Relaxed structures from a DFT study of the aqueous cleavage of the Sb-O bond of Sb(OH)2-OSb(OH)2 (a cluster model of the native oxide of a III-V compound of Sb) by OH⁻; 3 further explicit waters

They can include metastable forms and fragments. Learned potentials proposed many of the starting structures.

The reactants' complex (11 H, 9 O and 2 Sb atoms, charge -1, singlet), relaxed in B3LYP-D4 in a continuum of water:
22
pbc="F F F"
O -2.918 1.865 1.067
Sb -2.577 1.421 -0.865
O -0.589 1.783 -0.822
O -2.416 -0.55 -0.606
Sb -0.935 -1.742 0.044
O 0.282 -0.335 0.633
O -0.233 -1.881 -1.892
O 2.009 -1.322 2.429
O 2.51 0.054 -0.85
O 0.558 0.501 -3.019
O -0.756 1.069 2.614
H -2.179 1.571 1.66
H -0.165 1.086 -0.244
H 2.719 -1.728 1.911
H 0.396 -2.616 -1.977
H 1.371 -0.965 1.745
H 1.713 -0.117 -0.278
H 2.103 0.262 -1.712
H 0.145 1.09 -2.346
H 0.282 -0.395 -2.706
H -0.98 0.447 3.323
H -0.34 0.502 1.892

The products' complex (11 H, 9 O and 2 Sb atoms, charge -1, singlet), relaxed in B3LYP-D4 in a continuum of water:
22
pbc="F F F"
O -2.08 0.917 -1.642
Sb -2.682 0.194 0.14
O -1.731 1.571 1.25
O -1.279 -1.231 0.301
Sb 1.897 0.951 -0.552
O 1.009 1.224 1.304
O 1.056 -0.747 -0.855
O 0.41 1.972 -1.538
O -0.509 -1.029 -3.029
O 0.156 -1.048 2.666
O 1.971 -2.529 0.951
H -1.188 1.355 -1.578
H -0.746 1.466 1.229
H 1.444 1.942 1.794
H -0.404 -0.999 -0.151
H 0.546 2.933 -1.509
H -1.222 -0.435 -2.715
H 0.146 -0.959 -2.281
H 0.564 -0.215 2.337
H -0.496 -1.229 1.95
H 1.451 -2.192 1.708
H 1.687 -1.911 0.221

An intermediate (11 H, 9 O and 2 Sb atoms, charge -1, singlet), relaxed in B3LYP-D4 in a continuum of water:
22
pbc="F F F"
O -1.167 0.548 -1.863
Sb -1.858 -1.115 -0.944
O -1.748 -0.366 0.936
O -0.084 -2.002 -0.887
Sb 1.699 -1.365 -0.173
O 0.975 0.002 1.153
O 1.355 -2.644 1.539
O 1.459 0.401 -1.605
O -1.169 -2.661 2.522
O 1.296 2.586 -0.102
O -1.488 2.886 -0.554
H -0.159 0.528 -1.844
H -0.803 -0.123 1.114
H 1.108 0.917 0.826
H 1.704 -3.526 1.337
H 1.997 0.246 -2.397
H -1.53 -1.889 2.037
H -0.234 -2.71 2.183
H 1.448 1.877 -0.786
H 0.348 2.815 -0.215
H -1.695 3.564 -1.213
H -1.453 2.031 -1.064

An intermediate (11 H, 9 O and 2 Sb atoms, charge -1, singlet), relaxed in B3LYP-D4 in a continuum of water:
22
pbc="F F F"
O 0.784 1.45 1.593
Sb -0.567 1.144 2.912
O -2.092 1.028 1.525
O -0.265 -0.907 2.821
Sb 0.072 -2.22 0.632
O -1.443 -1.083 -0.094
O 0.416 -2.9 -1.275
O 1.489 -0.798 0.401
O 2.091 -0.204 -2.132
O -0.659 0.374 -2.285
O 0.067 2.654 -0.689
H 0.316 2.21 0.172
H -2.961 0.999 1.959
H -1.721 -0.368 0.533
H 0.495 -2.176 -1.919
H -0.86 -1.396 3.415
H 2.574 0.635 -2.135
H 1.927 -0.409 -1.167
H -0.964 -0.176 -1.52
H 0.298 0.162 -2.36
H 1.235 0.062 0.875
H -0.234 1.919 -1.262
